Relaxed structures from a DFT study of an N vacancy near the interface of Si4O5N2 on Si(001)

They can include metastable forms and reference structures, such as a clean host or a free molecule. Learned potentials proposed many of the starting structures, and made any amorphous part.

A periodic cell (H6N21O54Si154, charge -1), relaxed in r2SCAN:
235
Lattice="11.5491 0 0 0 11.5491 0 -0.5436 -0.5228 28.8671" pbc="T T T"
O 10.931 7.318 0.116
O 3.31 11.336 0.316
O 0.409 11.367 0.298
Si 9.322 3.842 0.496
Si 10.314 11.421 0.495
O 5.141 6.044 0.576
Si 4.576 7.56 0.63
Si 4.955 11.269 0.604
Si 2.188 3.589 0.669
Si 5.173 3.295 0.818
Si 9.496 7.468 0.973
Si 2.279 7.609 1.003
Si 1.857 11.371 1.118
Si 9.574 1.804 1.786
O 5.564 8.091 1.814
Si 5.476 5.252 2.016
Si 1.809 5.554 2.03
Si 9.571 9.588 1.956
Si 5.486 1.47 2.126
Si 1.847 1.844 2.236
Si 9.423 5.519 2.172
Si 5.547 9.68 2.268
Si 1.827 9.441 2.373
Si 7.592 1.736 3.244
Si 11.355 1.871 3.403
Si 7.421 5.606 3.371
Si 11.414 5.575 3.422
Si 7.627 9.662 3.377
Si 3.668 5.58 3.505
Si 11.349 9.469 3.513
Si 3.705 1.734 3.633
Si 3.702 9.581 3.729
Si 7.504 3.665 4.717
Si 7.511 7.611 4.681
Si 7.588 -0.053 4.805
Si 11.363 -0.086 4.782
Si 11.359 7.512 4.81
Si 3.705 3.702 4.912
Si 11.38 3.716 4.853
Si 3.707 7.531 4.871
Si 3.646 -0.092 5.052
Si 9.408 7.546 6.131
Si 5.665 -0.109 6.219
Si 9.475 -0.091 6.192
Si 1.748 3.696 6.232
Si 5.652 3.688 6.209
Si 9.415 3.715 6.158
Si 1.738 7.548 6.183
Si 5.653 7.567 6.173
Si 1.668 -0.101 6.252
Si 5.65 5.642 7.548
Si 9.415 5.644 7.538
Si 1.704 9.487 7.535
Si 5.623 9.492 7.548
Si 9.439 9.492 7.51
Si 1.722 1.795 7.612
Si 5.629 1.783 7.593
Si 9.45 1.809 7.573
Si 1.742 5.642 7.575
Si 3.678 1.767 8.92
Si 3.695 5.65 8.911
Si 11.35 5.647 8.926
Si 3.648 9.506 8.867
Si 7.536 9.505 8.918
Si 11.351 9.498 8.907
Si 7.533 1.78 8.955
Si 11.361 1.795 8.962
Si 7.531 5.649 8.951
Si 3.652 -0.158 10.283
Si -0.183 -0.147 10.318
Si 7.516 -0.144 10.332
Si -0.183 3.714 10.299
Si 3.677 3.696 10.256
Si 7.515 3.709 10.288
Si -0.183 7.601 10.279
Si 3.652 7.61 10.258
Si 7.525 7.597 10.291
Si 1.766 3.683 11.637
Si 5.58 3.709 11.633
Si 9.431 3.669 11.632
Si 9.456 7.621 11.643
Si 5.572 7.674 11.619
Si 1.756 -0.159 11.693
Si 5.549 -0.149 11.671
Si 9.449 -0.138 11.696
Si 1.737 7.576 11.664
Si 9.484 5.635 12.871
Si 5.51 5.714 12.866
Si 5.537 1.78 13.013
Si 1.745 5.606 12.979
Si 1.737 1.778 13.053
Si 9.425 1.783 13.067
Si 1.786 9.475 13.097
Si 5.595 9.533 13.126
Si 9.439 9.508 13.091
Si 7.498 5.772 14.045
Si -0.208 5.466 14.293
Si 3.668 5.713 14.346
Si -0.188 1.74 14.436
Si 7.445 1.727 14.381
Si 3.654 1.84 14.444
Si -0.168 9.44 14.429
Si 7.538 9.631 14.525
Si 3.691 9.474 14.552
Si 7.3 3.857 15.293
Si -0.128 7.391 15.589
Si 7.499 7.542 15.585
Si -0.193 -0.188 15.804
Si 3.699 -0.073 15.819
Si 3.579 3.836 15.764
Si -0.268 3.619 15.868
Si 3.682 7.505 15.942
Si 7.574 -0.007 16.064
Si 9.037 3.814 16.76
Si 5.597 4.457 16.81
Si 9.446 7.035 16.762
Si 1.727 0.206 17.046
H 1.709 1.711 17.018
Si 5.756 6.817 16.965
Si 1.691 4.43 17.115
Si 1.637 6.931 17.08
Si 5.519 -0.063 17.337
N 9.258 5.382 17.409
Si 9.647 -0.018 17.45
O 8.253 2.728 17.791
O 5.234 10.089 18.211
O 6.004 3.94 18.347
O 9.399 10.161 18.27
N 9.725 7.577 18.381
N 5.611 1.317 18.458
O 6.298 7.01 18.506
O 1.32 7.767 18.452
O 10.168 1.054 18.589
Si 6.852 2.581 18.63
O 2.022 3.84 18.613
Si 9.679 5.967 18.948
Si 9.445 8.944 19.338
Si 1.726 0.021 19.417
O 11.084 5.356 19.482
Si 4.333 9.923 19.601
N 3.482 -0.108 19.661
O 3.318 8.67 19.717
Si 4.487 1.29 19.819
N 0.987 1.6 19.872
Si 7.165 7.101 19.88
Si 1.895 3.044 20.034
Si 1.721 8.203 20.014
N 7.873 8.684 20.021
Si 10.853 1.237 20.091
O 7.332 2.34 20.147
N 8.454 5.906 20.122
O 10.608 9.077 20.455
N 3.466 2.536 20.572
O 7.55 -0.276 20.801
O 1.507 6.718 20.784
O 5.431 9.706 20.78
Si 0.375 10.109 20.849
O 10.793 -0.123 20.931
O 10.057 2.384 20.937
Si 0.398 5.532 20.862
H 6.161 6.915 20.93
Si 7.034 9.756 21.043
O 1.204 4.117 21.082
Si 6.994 1.184 21.262
N 5.316 1.127 21.375
Si 8.965 5.605 21.726
N 10.689 5.805 22.033
H 2.813 0.608 22.125
Si 3.839 1.648 22.087
O 8.56 4.122 22.222
Si 9.189 2.635 22.29
O 0.946 10.349 22.448
O 7.915 1.641 22.512
O 8.081 6.667 22.575
O 7.313 9.27 22.586
Si 7.223 7.82 23.299
O 5.638 7.424 23.357
O 10.117 2.478 23.594
O 3.947 2.095 23.66
H 1.32 4.823 23.665
Si 10.929 6.144 23.698
O 10.754 7.738 24.013
Si 1.104 10.862 23.978
H 7.063 4.386 24.345
N 0.84 5.46 24.287
O 3.234 8.091 24.306
O 2.565 -0.064 24.395
O 0.059 0.493 24.392
O 9.639 5.525 24.485
Si 4.71 7.525 24.674
Si 3.602 1.067 24.915
Si 10.566 1.623 24.879
N 7.82 7.762 24.911
N 0.884 9.478 25.003
N 7.098 4.962 25.175
Si 8.37 6.102 25.308
Si 10.915 8.757 25.267
O 4.957 0.328 25.414
O 4.596 6.05 25.383
O 9.789 9.901 25.415
Si 2.185 8.505 25.491
O 9.31 0.911 25.626
N 5.372 8.651 25.801
O -0.367 2.697 25.927
Si 1.339 5.553 25.932
Si 7.056 8.857 26.019
N 7.291 10.58 26.018
O 3.042 1.956 26.152
Si 5.727 5.165 26.172
O 1.816 7.079 26.187
Si 8.932 11.012 26.233
O 2.468 4.479 26.383
Si 5.955 -0.049 26.647
O 10.908 7.904 26.648
O 2.934 9.387 26.618
N 5.09 3.693 26.8
N 8.858 6.184 26.934
Si 3.396 3.304 27.009
N -0.016 5.24 26.964
Si 4.433 9.133 27.14
O 6.516 1.322 27.321
Si -0.389 3.582 27.277
O 6.288 6.058 27.422
Si 10.461 6.52 27.376
O 7.44 8.409 27.543
O 9.236 10.983 27.834
Si 6.065 2.771 27.933
Si 7.623 6.826 27.938
N 5.089 10.568 27.856
O 9.801 3.498 28.122
O 4.363 7.926 28.204
O 0.668 2.867 28.26
O 7.38 3.495 28.533
H 1.212 7.321 28.514
N 3.168 3.011 28.727

A periodic cell (H6N21O54Si154, charge +1), relaxed in HSE06:
235
Lattice="11.5491 0 0 0 11.5491 0 -0.5436 -0.5228 28.8671" pbc="T T T"
O 10.906 7.33 0.154
O 3.277 11.307 0.322
O 0.372 11.351 0.32
Si 10.282 11.399 0.533
Si 9.285 3.835 0.582
O 5.127 6.032 0.593
Si 4.552 7.542 0.649
Si 4.918 11.246 0.612
Si 2.2 3.569 0.678
Si 5.182 3.295 0.83
Si 9.464 7.454 0.999
Si 2.259 7.583 1.04
Si 1.827 11.348 1.128
Si 9.555 1.784 1.824
O 5.569 8.089 1.796
Si 5.456 5.251 2.037
Si 1.79 5.525 2.049
Si 9.541 9.572 1.988
Si 5.47 1.456 2.122
Si 1.836 1.825 2.239
Si 9.364 5.52 2.228
Si 5.524 9.666 2.276
Si 1.801 9.423 2.39
Si 7.57 1.717 3.259
Si 11.349 1.855 3.417
Si 7.377 5.611 3.419
Si 11.389 5.554 3.433
Si 7.599 9.653 3.397
Si 3.644 5.564 3.518
Si 11.328 9.449 3.532
Si 3.694 1.718 3.633
Si 3.683 9.561 3.734
Si 7.486 3.648 4.728
Si 7.486 7.612 4.708
Si 7.573 -0.064 4.82
Si 11.346 7.491 4.819
Si 11.356 11.447 4.788
Si 3.696 3.682 4.915
Si 11.369 3.699 4.862
Si 3.692 7.515 4.879
Si 3.639 11.441 5.051
Si 9.396 7.53 6.138
Si 9.469 -0.106 6.193
Si 1.741 3.681 6.232
Si 5.639 3.67 6.214
Si 9.403 3.697 6.159
Si 1.728 7.531 6.187
Si 5.633 7.557 6.188
Si 5.653 11.425 6.223
Si 1.664 11.432 6.252
Si 5.643 5.625 7.548
Si 9.411 5.626 7.536
Si 1.704 9.472 7.532
Si 9.438 9.478 7.507
Si 1.72 1.779 7.608
Si 5.622 1.767 7.592
Si 9.447 1.793 7.568
Si 1.74 5.625 7.573
Si 5.614 9.482 7.552
Si 3.675 1.754 8.916
Si 7.532 1.76 8.941
Si 3.693 5.633 8.908
Si 7.527 5.628 8.944
Si 11.349 5.63 8.917
Si 3.644 9.495 8.866
Si 7.534 9.49 8.908
Si 11.353 9.484 8.898
Si 11.36 1.78 8.952
Si 3.658 7.595 10.246
Si -0.177 -0.161 10.304
Si 3.657 -0.168 10.275
Si 7.521 -0.159 10.315
Si -0.177 3.698 10.286
Si 3.681 3.681 10.251
Si 7.518 3.683 10.271
Si -0.176 7.585 10.264
Si 7.529 7.58 10.272
Si 1.77 3.663 11.624
Si 5.592 3.691 11.619
Si 9.436 3.65 11.609
Si 1.746 7.558 11.645
Si 9.461 7.604 11.618
Si 5.581 7.656 11.599
Si 1.762 -0.17 11.677
Si 5.561 -0.16 11.653
Si 9.454 -0.153 11.673
Si 9.482 5.617 12.838
Si 5.541 5.695 12.845
Si 1.747 1.76 13.043
Si 5.553 1.764 12.999
Si 9.44 1.765 13.041
Si 1.76 5.588 12.956
Si 1.804 9.462 13.066
Si 5.617 9.519 13.095
Si 9.443 9.492 13.059
Si 7.519 5.777 14.041
Si -0.208 5.446 14.241
Si 3.698 5.667 14.304
Si -0.182 1.727 14.418
Si 7.47 1.74 14.354
Si 3.669 1.821 14.428
Si -0.156 9.417 14.376
Si 3.717 9.446 14.508
Si 7.553 9.619 14.501
Si 7.34 3.86 15.286
Si -0.123 7.371 15.523
Si 7.535 7.546 15.591
Si -0.217 -0.228 15.77
Si 3.749 -0.109 15.789
Si -0.258 3.623 15.824
Si 3.624 3.809 15.751
Si 3.747 7.466 15.864
Si 7.595 0.002 16.01
Si 9.079 3.855 16.748
Si 5.642 4.429 16.806
Si 9.494 7.075 16.771
Si 1.737 0.151 16.948
Si 5.79 6.783 16.947
Si 1.694 6.889 16.91
H 1.729 1.648 17.076
Si 1.707 4.376 17.054
Si 5.577 -0.044 17.303
Si 9.63 -0.047 17.418
N 9.3 5.425 17.416
O 8.344 2.738 17.79
O 1.398 7.882 18.231
O 5.346 10.105 18.207
O 6.073 3.924 18.349
O 9.31 10.172 18.286
N 5.662 1.33 18.431
N 9.788 7.628 18.421
O 1.968 3.708 18.547
O 6.276 6.973 18.511
O 10.235 0.946 18.616
Si 6.936 2.574 18.61
Si 9.697 6.004 18.95
Si 1.909 0.027 19.264
Si 9.331 8.961 19.342
O 11.125 5.437 19.475
N 3.569 -0.102 19.615
Si 4.451 9.95 19.565
Si 1.837 8.306 19.697
O 3.4 8.702 19.656
Si 4.559 1.335 19.79
N 1.083 1.459 19.937
Si 7.133 7.044 19.886
Si 1.934 3.05 20.023
N 7.8 8.648 20.021
O 1.226 9.975 20.044
Si 10.944 1.04 20.09
O 7.435 2.261 20.111
N 8.48 5.917 20.12
N 3.491 2.527 20.562
O 10.351 9.307 20.624
O 1.34 7.103 20.693
Si 0.421 5.682 20.837
O 5.431 9.725 20.818
O 7.602 -0.328 20.877
H 6.137 6.829 20.938
O 1.314 4.284 20.976
Si -0.148 10.472 21.048
O 10.17 2.052 21.084
Si 7.033 9.717 21.096
N 5.365 1.148 21.33
Si 7.042 1.161 21.255
Si 9.011 5.603 21.72
N 10.736 5.881 22.033
H 2.907 0.522 22.067
Si 3.883 1.611 22.07
O 8.732 4.06 22.089
Si 9.237 2.558 22.332
O 7.91 1.641 22.527
O 0.479 10.602 22.543
O 8.052 6.598 22.564
O 7.323 9.201 22.606
O 5.615 7.392 23.349
Si 7.204 7.748 23.32
O 3.953 2.055 23.63
O 10.087 2.446 23.676
Si 10.928 6.148 23.733
H 1.171 4.663 23.768
O 10.747 7.727 24.075
Si 0.971 10.95 24.118
O 2.471 -0.007 24.322
N 0.83 5.446 24.307
O 3.22 8.069 24.282
H 7.085 4.303 24.401
O 9.608 5.504 24.437
O 0.004 0.56 24.658
Si 4.69 7.489 24.676
Si 3.565 1.061 24.906
N 7.796 7.718 24.919
Si 10.448 1.667 25.038
N 0.856 9.482 24.982
N 7.1 4.931 25.19
Si 8.367 6.069 25.326
Si 10.886 8.763 25.321
O 4.877 0.259 25.403
O 4.598 6.015 25.372
O 9.767 9.916 25.439
Si 2.176 8.508 25.463
O 9.187 0.91 25.698
N 5.34 8.608 25.806
O 10.989 2.787 26.04
Si 1.334 5.556 25.96
Si 7.019 8.816 26.029
N 7.239 10.539 26.021
O 3.02 1.978 26.114
Si 5.724 5.138 26.181
O 1.78 7.096 26.153
Si 8.866 10.985 26.286
O 2.465 4.486 26.396
Si 5.89 -0.095 26.643
O 2.919 9.395 26.576
O 10.902 7.941 26.705
N 5.085 3.672 26.802
N 8.877 6.181 26.936
Si 3.389 3.302 27.02
N -0.003 5.279 27.012
Si 4.395 9.099 27.147
O 6.435 1.284 27.292
Si -0.404 3.648 27.392
O 6.296 6.03 27.422
Si 10.462 6.545 27.423
O 7.424 8.377 27.541
Si 6.061 2.74 27.932
Si 7.625 6.801 27.944
N 5.049 10.527 27.86
O 9.183 10.942 27.873
O 0.71 2.864 28.238
O 4.285 7.891 28.195
O 9.882 3.644 28.36
O 7.432 3.398 28.472
H 1.21 7.284 28.542
N 3.18 2.994 28.73

A periodic cell (H6N21O54Si154, charge +1), relaxed in HSE06:
235
Lattice="11.5491 0 0 0 11.5491 0 -0.5436 -0.5228 28.8671" pbc="T T T"
O 10.918 7.27 0.143
O 0.389 11.346 0.317
O 3.291 11.303 0.322
Si 9.302 3.8 0.538
Si 10.299 11.39 0.535
O 5.13 6.016 0.597
Si 4.931 11.231 0.61
Si 2.192 3.559 0.7
Si 4.566 7.53 0.656
Si 5.164 3.267 0.837
Si 9.481 7.436 0.99
Si 2.272 7.579 1.041
Si 1.842 11.344 1.129
Si 9.571 1.774 1.823
O 5.571 8.071 1.817
Si 5.464 5.229 2.035
Si 9.564 9.558 1.981
Si 5.477 1.436 2.134
Si 1.808 5.524 2.059
Si 9.399 5.492 2.197
Si 1.848 1.814 2.255
Si 5.538 9.655 2.276
Si 1.819 9.421 2.392
Si 7.583 1.713 3.258
Si 11.359 1.853 3.423
Si 7.404 5.591 3.394
Si 11.404 5.554 3.433
Si 7.619 9.645 3.389
Si 3.663 5.563 3.525
Si 11.345 9.45 3.533
Si 3.707 1.713 3.647
Si 3.698 9.565 3.739
Si 7.501 3.646 4.726
Si 7.506 7.6 4.692
Si 7.588 -0.069 4.817
Si 11.36 7.493 4.819
Si 11.367 11.448 4.793
Si 3.709 3.683 4.921
Si 11.382 3.701 4.864
Si 3.708 7.518 4.881
Si 3.651 11.44 5.064
Si 9.409 7.538 6.133
Si 9.48 -0.099 6.196
Si 1.753 3.689 6.237
Si 5.655 3.679 6.215
Si 9.416 3.706 6.159
Si 1.742 7.539 6.188
Si 5.654 7.563 6.182
Si 5.67 11.432 6.228
Si 1.673 -0.109 6.26
Si 5.657 5.636 7.547
Si 9.424 5.638 7.534
Si 1.715 9.481 7.538
Si 9.45 9.486 7.507
Si 1.731 1.791 7.614
Si 5.638 1.779 7.595
Si 9.459 1.805 7.571
Si 1.751 5.637 7.576
Si 5.632 9.488 7.554
Si 3.689 1.775 8.92
Si 7.546 1.784 8.948
Si 11.358 5.649 8.919
Si 3.706 5.651 8.907
Si 7.542 5.651 8.941
Si 3.659 9.51 8.867
Si 7.551 9.507 8.912
Si 11.362 9.5 8.903
Si 11.37 1.799 8.958
Si 3.671 7.612 10.248
Si -0.169 -0.141 10.307
Si 3.669 -0.148 10.276
Si 7.536 -0.136 10.317
Si -0.17 3.72 10.291
Si 3.692 3.705 10.255
Si 7.533 3.715 10.274
Si -0.167 7.603 10.27
Si 7.546 7.599 10.276
Si 1.777 3.699 11.629
Si 5.607 3.731 11.619
Si 9.446 3.685 11.621
Si 1.757 7.581 11.647
Si 9.473 7.626 11.63
Si 5.597 7.683 11.598
Si 1.771 -0.141 11.677
Si 5.575 -0.131 11.653
Si 9.465 -0.122 11.682
Si 9.506 5.647 12.865
Si 5.555 5.734 12.855
Si 1.749 1.795 13.041
Si 5.572 1.803 12.988
Si 1.768 5.621 12.971
Si 9.443 1.801 13.051
Si 1.815 9.489 13.062
Si 5.628 9.547 13.092
Si 9.448 9.523 13.063
Si 7.534 5.802 14.055
Si -0.186 5.491 14.286
Si 3.709 5.727 14.313
Si -0.179 1.786 14.426
Si 7.47 1.764 14.369
Si 3.686 1.876 14.399
Si -0.146 9.452 14.368
Si 3.728 9.483 14.503
Si 7.555 9.639 14.507
Si 7.349 3.886 15.302
Si -0.113 7.434 15.557
Si 7.54 7.572 15.605
Si -0.214 -0.188 15.743
Si 3.769 -0.052 15.746
Si 3.638 3.856 15.735
Si -0.23 3.664 15.878
Si 3.742 7.527 15.887
Si 7.57 0.014 16.029
H 1.75 1.798 16.837
Si 9.083 3.884 16.77
Si 5.643 4.461 16.811
Si 9.5 7.109 16.793
Si 1.757 0.289 16.857
Si 5.783 6.815 16.95
Si 1.691 6.967 16.963
Si 1.767 4.512 17.058
Si 5.528 -0.011 17.326
Si 9.628 -0.034 17.381
N 9.312 5.456 17.43
O 8.323 2.783 17.818
O 5.181 10.169 18.233
O 9.361 10.222 18.319
O 6.051 3.95 18.36
N 9.799 7.652 18.447
O 1.382 7.775 18.386
O 10.223 1.041 18.527
N 5.621 1.361 18.453
O 6.266 6.993 18.515
Si 6.911 2.6 18.627
O 2.188 4.108 18.614
Si 9.704 6.024 18.969
Si 1.838 0.384 19.161
Si 9.345 8.997 19.363
O 11.101 5.402 19.526
Si 4.308 10.03 19.614
N 3.435 0.01 19.669
N 1.094 1.889 19.664
Si 4.529 1.397 19.82
O 3.247 8.814 19.768
Si 11.083 1.245 19.866
Si 7.135 7.077 19.879
Si 1.746 8.187 19.902
O 0.424 -0.326 20.003
Si 2.036 3.29 19.999
N 7.788 8.687 19.996
O 7.405 2.254 20.125
N 8.468 5.94 20.123
N 3.533 2.65 20.58
O 10.361 9.335 20.644
O 1.47 6.852 20.809
O 5.366 9.771 20.805
O 7.541 -0.332 20.902
Si 0.396 5.617 20.904
H 6.143 6.885 20.94
Si 0.335 9.806 20.972
O 10.225 1.754 21.111
O 1.285 4.253 21.096
Si 6.971 9.712 21.084
Si 7.003 1.158 21.274
N 5.319 1.165 21.363
Si 9 5.551 21.705
O 8.861 3.957 21.931
H 2.773 0.712 22.067
Si 3.851 1.704 22.093
N 10.699 5.879 22.056
Si 9.287 2.454 22.294
O 7.913 1.625 22.525
O 0.713 10.37 22.457
O 7.996 6.467 22.591
O 7.264 9.117 22.568
Si 7.169 7.671 23.302
O 5.583 7.315 23.355
O 3.959 2.067 23.671
O 10.118 2.413 23.651
H 1.254 4.74 23.703
Si 10.905 6.112 23.75
Si 1.05 10.832 24.045
O 10.718 7.693 24.086
O 2.522 -0.071 24.313
N 0.817 5.421 24.307
O 3.212 8.018 24.305
H 7.074 4.234 24.445
O 0.014 0.445 24.456
O 9.597 5.447 24.453
Si 4.684 7.447 24.694
Si 3.584 1.024 24.914
N 7.781 7.675 24.897
Si 10.529 1.577 24.969
N 0.873 9.42 24.994
N 7.085 4.891 25.208
Si 8.352 6.031 25.325
Si 10.898 8.717 25.335
O 4.912 0.242 25.397
O 4.587 5.985 25.412
Si 2.18 8.442 25.498
O 9.776 9.857 25.471
O 9.268 0.854 25.669
N 5.346 8.589 25.797
O -0.41 2.655 25.991
Si 1.329 5.499 25.957
Si 7.029 8.793 26.007
N 7.26 10.519 26.014
O 3.027 1.908 26.143
Si 5.717 5.105 26.207
O 1.801 7.027 26.191
Si 8.89 10.955 26.288
O 2.451 4.416 26.38
Si 5.915 -0.114 26.644
O 2.923 9.342 26.602
O 10.93 7.875 26.707
N 5.075 3.636 26.815
N 8.87 6.155 26.931
Si 3.383 3.252 27.026
N -0.023 5.201 26.984
Si 4.414 9.077 27.149
O 6.462 1.264 27.299
Si -0.4 3.554 27.338
O 6.298 6.002 27.439
Si 10.463 6.482 27.413
O 7.431 8.355 27.522
Si 6.049 2.707 27.948
Si 7.629 6.784 27.942
N 5.062 10.512 27.856
O 9.191 10.938 27.878
O 9.806 3.5 28.194
O 4.329 7.876 28.207
O 0.67 2.837 28.291
O 7.384 3.398 28.53
H 1.21 7.273 28.547
N 3.163 2.97 28.738

A periodic cell (H6N21O54Si154, net moment 1 μB), relaxed in HSE06:
235
Lattice="11.5491 0 0 0 11.5491 0 -0.5436 -0.5228 28.8671" pbc="T T T"
O 10.898 7.347 0.156
O 3.273 11.318 0.321
O 0.366 11.359 0.322
Si 10.275 11.402 0.53
Si 9.28 3.846 0.595
O 5.119 6.04 0.597
Si 4.549 7.552 0.648
Si 4.915 11.252 0.602
Si 2.197 3.574 0.665
Si 5.183 3.301 0.827
Si 9.455 7.466 0.997
Si 2.256 7.594 1.039
Si 1.823 11.358 1.125
Si 9.553 1.79 1.825
O 5.564 8.097 1.798
Si 5.45 5.257 2.038
Si 1.785 5.531 2.041
Si 9.538 9.581 1.991
Si 5.469 1.462 2.119
Si 1.832 1.835 2.234
Si 9.352 5.535 2.234
Si 5.521 9.677 2.271
Si 1.8 9.434 2.39
Si 7.567 1.726 3.259
Si 11.348 1.864 3.416
Si 7.368 5.624 3.424
Si 11.386 5.564 3.429
Si 7.595 9.665 3.397
Si 3.638 5.573 3.516
Si 11.328 9.461 3.531
Si 3.693 1.728 3.628
Si 3.682 9.574 3.733
Si 7.485 3.659 4.728
Si 7.483 7.625 4.71
Si 7.572 -0.052 4.822
Si 11.349 7.502 4.816
Si 11.359 11.458 4.79
Si 3.696 3.691 4.914
Si 11.37 3.709 4.86
Si 3.692 7.526 4.876
Si 3.639 11.454 5.051
Si 9.399 7.544 6.133
Si 5.652 -0.11 6.226
Si 9.471 -0.094 6.192
Si 1.741 3.691 6.232
Si 5.639 3.682 6.215
Si 9.405 3.709 6.157
Si 1.729 7.544 6.186
Si 5.631 7.571 6.188
Si 1.666 -0.105 6.255
Si 5.645 5.639 7.546
Si 9.418 5.64 7.53
Si 1.709 9.484 7.534
Si 9.444 9.489 7.505
Si 1.724 1.792 7.612
Si 5.624 1.78 7.597
Si 9.451 1.805 7.569
Si 1.744 5.638 7.571
Si 5.615 9.495 7.555
Si 3.679 1.769 8.923
Si 7.538 1.775 8.944
Si 3.696 5.647 8.906
Si 7.536 5.649 8.934
Si 11.353 5.644 8.915
Si 3.648 9.507 8.871
Si 7.541 9.502 8.905
Si 11.357 9.496 8.899
Si 11.363 1.792 8.956
Si 3.666 7.605 10.25
Si -0.172 -0.151 10.306
Si 3.663 -0.155 10.28
Si 7.531 -0.149 10.314
Si -0.172 3.713 10.287
Si 3.686 3.7 10.255
Si 7.531 3.71 10.261
Si -0.169 7.596 10.265
Si 7.54 7.594 10.272
Si 1.773 3.681 11.63
Si 5.609 3.722 11.608
Si 9.441 3.674 11.609
Si 1.753 7.568 11.647
Si 9.47 7.619 11.622
Si 5.594 7.669 11.598
Si 1.767 -0.158 11.681
Si 5.574 -0.149 11.653
Si 9.461 -0.143 11.677
Si 9.495 5.636 12.85
Si 5.556 5.716 12.855
Si 1.751 1.774 13.044
Si 5.581 1.794 12.97
Si 9.442 1.785 13.031
Si 1.762 5.604 12.968
Si 1.812 9.47 13.068
Si 5.631 9.525 13.097
Si 9.457 9.503 13.069
Si 7.535 5.792 14.058
Si -0.201 5.473 14.268
Si 3.705 5.691 14.309
Si -0.19 1.747 14.412
Si 7.478 1.746 14.352
Si 3.705 1.847 14.385
Si -0.14 9.433 14.39
Si 3.727 9.454 14.506
Si 7.564 9.623 14.509
Si 7.363 3.865 15.289
Si -0.11 7.396 15.563
Si 7.553 7.555 15.618
Si 3.8 -0.075 15.733
Si 3.637 3.816 15.729
Si -0.191 -0.202 15.764
Si -0.245 3.635 15.836
Si 3.743 7.482 15.883
Si 7.609 0.005 16.011
H 1.734 1.865 16.683
Si 1.796 0.366 16.806
Si 9.091 3.857 16.769
Si 5.651 4.423 16.792
Si 9.509 7.085 16.82
Si 5.788 6.776 16.945
Si 1.7 6.874 16.955
Si 1.737 4.398 17.053
Si 5.579 -0.061 17.303
Si 9.647 -0.082 17.417
N 9.312 5.426 17.437
O 8.351 2.735 17.8
O 5.3 10.089 18.181
O 9.242 10.097 18.178
O 6.072 3.907 18.329
N 5.669 1.311 18.424
O 1.391 7.696 18.352
O 6.265 6.915 18.511
N 9.802 7.613 18.474
O 10.226 0.856 18.647
Si 6.934 2.558 18.611
O 2.046 3.847 18.577
Si 9.706 5.984 18.986
Si 1.872 0.199 19.102
Si 9.295 8.979 19.346
O 11.103 5.357 19.519
Si 4.372 9.923 19.537
N 3.524 -0.105 19.568
O 3.408 8.615 19.604
Si 4.545 1.298 19.776
N 1.069 1.599 19.826
Si 1.877 8.082 19.838
Si 7.118 7.018 19.886
Si 1.949 3.074 20.005
N 7.749 8.629 19.988
Si 11.027 0.964 20.093
O 7.414 2.255 20.119
N 8.467 5.894 20.136
N 3.508 2.529 20.537
O 1.159 9.337 20.546
O 10.194 9.462 20.631
O 1.538 6.753 20.741
O 5.38 9.726 20.789
O 7.561 -0.351 20.852
Si 0.43 5.548 20.878
H 6.126 6.8 20.942
Si -0.03 10.361 21.031
O 10.169 1.939 21.088
O 1.259 4.141 21.062
Si 6.98 9.698 21.062
Si 7.021 1.135 21.249
N 5.343 1.114 21.327
Si 9.006 5.555 21.727
Si 3.863 1.613 22.045
N 10.729 5.848 22.048
H 2.857 0.551 22.052
O 8.76 4.003 22.076
Si 9.25 2.486 22.311
O 7.897 1.605 22.522
O 8.039 6.539 22.591
O 7.279 9.16 22.57
O 0.394 10.702 22.598
Si 7.188 7.718 23.3
O 5.6 7.354 23.354
O 3.95 2.057 23.613
O 10.087 2.392 23.672
Si 10.924 6.134 23.736
H 1.227 4.709 23.755
O 10.737 7.715 24.083
Si 0.949 10.975 24.128
O 2.466 -0.004 24.327
N 0.826 5.441 24.324
O 3.21 8.061 24.288
H 7.085 4.297 24.416
O 9.614 5.491 24.462
Si 4.678 7.48 24.676
O 0.034 0.575 24.79
Si 3.559 1.069 24.887
N 7.785 7.714 24.906
N 0.849 9.487 24.984
Si 10.437 1.666 25.059
N 7.098 4.93 25.2
Si 8.365 6.071 25.322
Si 10.883 8.766 25.313
O 4.872 0.269 25.4
O 4.589 6.013 25.392
O 9.755 9.912 25.438
Si 2.165 8.515 25.46
O 9.169 0.912 25.716
N 5.333 8.606 25.799
Si 1.332 5.566 25.968
Si 7.013 8.816 26.011
N 7.23 10.539 26.015
O 3.023 1.99 26.103
O 10.92 2.825 26.053
Si 5.723 5.141 26.188
O 1.778 7.105 26.166
Si 8.858 10.982 26.284
O 2.465 4.498 26.413
Si 5.884 -0.091 26.633
O 2.915 9.4 26.575
O 10.895 7.955 26.709
N 5.086 3.674 26.808
N 8.872 6.191 26.937
Si 3.389 3.304 27.014
N -0.002 5.296 27.027
Si 4.392 9.102 27.138
O 6.43 1.281 27.297
Si -0.416 3.669 27.4
O 6.292 6.029 27.435
Si 10.456 6.56 27.423
O 7.414 8.383 27.529
Si 6.064 2.741 27.93
Si 7.62 6.812 27.939
N 5.045 10.53 27.854
O 9.17 10.93 27.876
O 0.71 2.87 28.222
O 4.285 7.899 28.195
O 9.901 3.682 28.41
O 7.443 3.392 28.463
H 1.206 7.3 28.543
N 3.181 2.993 28.727
